Relaxed surfaces of ZrNbGa4 (Cmcm)

Miller indices refer to the conventional cell with roughly a = 8.0 Å, b = 7.9 Å, c = 12.9 Å. A slab's termination, or an adsorbate's site, needn't be the most stable one. Unless it was free, the lattice is the bulk crystal's, which may come from another functional.

A (001) slab with OH added as an adsorbate (Ga16HNb4OZr4), relaxed in RPBE with the first 16 atoms held:
26
Lattice="5.6855 0 0 -0.0915 5.6848 0 0 0 26.2478" pbc="T T F"
Ga 4.936 2.125 6.246
Ga 2.045 4.969 6.246
Zr 4.887 4.966 6.648
Nb 2.094 2.128 6.718
Ga 0.71 0.722 8.572
Ga 3.517 0.726 8.569
Ga 0.67 3.528 8.569
Ga 3.474 3.531 8.575
Nb 2.092 2.126 10.483
Zr 4.89 4.97 10.527
Ga 4.918 2.14 10.965
Ga 2.061 4.952 10.965
Ga 3.533 0.733 12.783
Ga 0.676 3.545 12.783
Zr 0.704 0.715 13.221
Nb 3.502 3.559 13.265
Ga 2.096 2.137 15.184
Ga 4.945 2.139 15.185
Ga 2.052 4.989 15.181
Ga 4.904 4.992 15.185
Nb 3.496 3.568 16.986
Zr 0.691 0.745 17.432
Ga 3.536 0.722 17.434
Ga 0.658 3.578 17.429
O 0.681 0.738 19.404
H 0.362 1.293 20.126

A (001) slab with OH added as an adsorbate (Ga16HNb4OZr4), relaxed in RPBE with the first 16 atoms held:
26
Lattice="5.6855 0 0 -0.0915 5.6848 0 0 0 26.2478" pbc="T T F"
Ga 4.936 2.125 6.246
Ga 2.045 4.969 6.246
Zr 4.887 4.966 6.648
Nb 2.094 2.128 6.718
Ga 0.71 0.722 8.572
Ga 3.517 0.726 8.569
Ga 0.67 3.528 8.569
Ga 3.474 3.531 8.575
Nb 2.092 2.126 10.483
Zr 4.89 4.97 10.527
Ga 4.918 2.14 10.965
Ga 2.061 4.952 10.965
Ga 3.533 0.733 12.783
Ga 0.676 3.545 12.783
Zr 0.704 0.715 13.221
Nb 3.502 3.559 13.265
Ga 2.12 2.171 15.176
Ga 4.892 2.176 15.195
Ga 2.093 4.942 15.195
Ga 4.864 4.955 15.182
Zr 0.702 0.721 17.066
Nb 3.476 3.571 17.255
Ga 3.543 0.724 17.449
Ga 0.65 3.559 17.436
O 3.569 3.534 19.231
H 2.869 3.966 19.745
